Relaxed point defects in CaPtSiO5 (Pbam)

Each is one defect in a periodic cell, named by the atoms that it adds and removes. Nearby atoms may have rearranged, and its site needn't be the most stable one. Unless it was free, the lattice is the bulk crystal's, which may come from another functional.

One O vacancy (Ca16O79Pt16Si16), relaxed in r2SCAN:
127
Lattice="0 0 11.7095 -7.1763 8.3099 5.8548 0 -16.6199 -11.7095" pbc="T T T"
Si -0.717 -15.459 -8.804
O -3.572 -12.46 -7.649
O -0.729 -14.344 -7.467
O -1.169 -11.985 -5.855
Ca -4.516 -11.083 -5.855
Ca -0.912 -9.7 -5.855
O -4.824 -8.796 -5.855
Pt -3.593 -8.305 -4.372
O -2.835 -10.182 -4.276
O -4.357 -6.421 -4.308
O -0.729 -14.344 -4.243
O -3.572 -12.46 -4.06
O -7.161 -8.299 -4.065
Si -4.322 -5.308 -2.955
O -5.924 -4.77 -3
Si -0.717 -15.459 -2.906
O -1.222 -11.806 -2.933
Si -2.843 -11.308 -2.933
O -4.847 -8.924 -2.932
O -2.339 -7.677 -2.934
Si -0.718 -7.164 -2.928
O -3.566 -12.472 -1.81
O -0.01 -8.325 -1.793
O -3.6 -4.153 -1.83
O -2.841 -10.188 -1.587
O -4.35 -6.425 -1.608
O -0.74 -6.045 -1.585
O -6.392 -2.282 -1.605
O -0.764 -14.352 -1.541
Pt -3.593 -8.305 -1.494
Pt -7.141 -4.159 -1.516
Pt -0.003 -4.158 -1.49
O -1.278 -11.966 0
Ca -4.501 -11.084 0
Ca -0.938 -9.684 0
O -4.815 -8.796 0
O -2.372 -7.812 0
Ca -6.258 -6.932 0
Ca -2.679 -5.534 0
O -5.929 -4.659 0
O -1.235 -3.676 0
Ca -4.511 -2.78 0
Ca -0.933 -1.386 0
O -4.82 -0.5 0
O -0.764 -14.352 1.541
Pt -3.593 -8.305 1.494
Pt -7.141 -4.159 1.516
Pt -0.003 -4.158 1.49
Pt -3.595 -0.005 1.491
O -2.841 -10.188 1.587
O -4.35 -6.425 1.608
O -0.74 -6.045 1.585
O -6.392 -2.282 1.605
O -2.835 -1.885 1.593
O -4.346 1.879 1.588
O -3.566 -12.472 1.81
O -0.01 -8.325 1.793
O -3.6 -4.153 1.83
O -7.174 -0.015 1.813
O -1.222 -11.806 2.933
Si -2.843 -11.308 2.933
O -4.847 -8.924 2.932
O -2.339 -7.677 2.934
Si -0.718 -7.164 2.928
O -1.257 -3.543 2.936
Si -2.868 -3 2.943
O -4.844 -0.613 2.944
O -2.33 0.626 2.916
Si -4.298 3.002 2.932
O -5.908 3.545 2.934
Si -4.322 -5.308 2.955
O -5.924 -4.77 3
Si -6.449 -1.173 2.95
O -0.014 -0.011 4.041
O -7.161 -8.299 4.065
O -3.586 -4.158 4.084
O -2.835 -10.182 4.276
O -4.357 -6.421 4.308
O -0.732 -6.044 4.272
O -6.406 -2.28 4.317
O -2.842 -1.881 4.281
O -4.323 1.888 4.276
O -6.44 6.038 4.272
Pt -3.593 -8.305 4.372
Pt -3.574 0.008 4.367
Pt -7.166 -4.173 4.484
O -2.359 -7.828 5.855
Ca -6.27 -6.915 5.855
Ca -2.614 -5.542 5.855
O -1.207 -3.666 5.855
Ca -4.552 -2.757 5.855
Ca -0.924 -1.383 5.855
O -4.794 -0.481 5.855
O -2.343 0.5 5.855
Ca -6.243 1.379 5.855
Ca -2.633 2.788 5.855
O -5.954 3.667 5.855
Pt -7.166 -4.173 7.226
Pt -3.574 0.008 7.343
O -0.732 -6.044 7.438
O -6.406 -2.28 7.393
O -2.842 -1.881 7.429
O -4.323 1.888 7.433
O -6.44 6.038 7.437
O -3.586 -4.158 7.625
O -0.014 -0.011 7.669
O -1.257 -3.543 8.774
Si -2.868 -3 8.767
Si -6.449 -1.173 8.759
O -4.844 -0.613 8.766
O -2.33 0.626 8.794
Si -4.298 3.002 8.777
O -5.908 3.545 8.775
Si -6.455 7.154 8.78
O -7.174 -0.015 9.897
O -2.835 -1.885 10.117
O -4.346 1.879 10.121
O -6.415 6.035 10.125
Pt -3.595 -0.005 10.218
Pt -7.161 4.153 10.22
O -2.373 0.476 11.71
Ca -6.242 1.374 11.71
Ca -2.679 2.761 11.71
O -5.933 3.664 11.71
Pt -7.161 4.153 13.199
O -6.415 6.035 13.294
Si -6.455 7.154 14.639
